Relaxed point defects in Er2S3 (Pnma)

Each is one defect in a periodic cell, named by the atoms that it adds and removes. Nearby atoms may have rearranged, and its site needn't be the most stable one. Unless it was free, the lattice is the bulk crystal's, which may come from another functional.

One S vacancy (Er24S35, charge +2), loosely relaxed in r2SCAN:
59
Lattice="0 0 10.405 10.5086 0 0 0 11.4485 0" pbc="T T T"
Er 3.232 6.678 0.023
S 9.225 2.847 0.588
S 9.25 6.678 0.584
S 9.225 10.505 0.587
S 5.646 2.781 1.318
S 5.731 6.681 1.317
S 5.645 10.578 1.318
S 2.886 4.707 1.941
Er 0.109 4.765 1.935
Er 0.111 8.591 1.936
S 2.884 8.649 1.941
Er 10.391 0.953 2.052
S 8.108 0.958 3.249
S 8.135 4.744 3.17
Er 5.339 4.754 3.224
Er 5.338 8.602 3.225
S 8.134 8.621 3.17
Er 5.497 0.953 3.348
S 0.558 2.815 3.874
S 0.508 6.675 3.875
S 0.558 10.538 3.873
S 3.954 2.773 4.557
S 3.977 6.68 4.57
S 3.953 10.586 4.557
Er 8.506 6.68 5.116
Er 8.525 2.89 5.202
Er 8.525 10.469 5.203
Er 2.003 4.784 5.28
Er 2.003 8.57 5.277
Er 1.987 0.953 5.435
S 6.489 4.765 5.734
S 6.488 8.591 5.735
S 6.567 0.954 5.822
S 10.035 4.752 6.535
S 10.035 8.61 6.533
S 10.044 0.956 6.633
Er 5.186 2.869 7.088
Er 5.15 6.68 7.072
Er 5.187 10.493 7.089
S 2.386 6.675 7.229
S 2.418 2.872 7.324
S 2.417 10.474 7.323
S 7.654 2.894 8.362
S 7.626 6.679 8.375
S 7.654 10.467 8.363
Er 10.407 2.867 8.523
Er 10.359 6.681 8.452
Er 10.405 10.489 8.523
S 4.782 0.955 9.013
S 4.809 4.812 9.023
S 4.809 8.545 9.025
S 1.214 4.803 9.812
S 1.217 8.559 9.812
S 1.472 0.958 10.247
Er 3.292 3.016 10.207
Er 3.291 10.345 10.207
Er 7.225 0.955 10.283
Er 7.261 4.782 10.36
Er 7.262 8.574 10.36
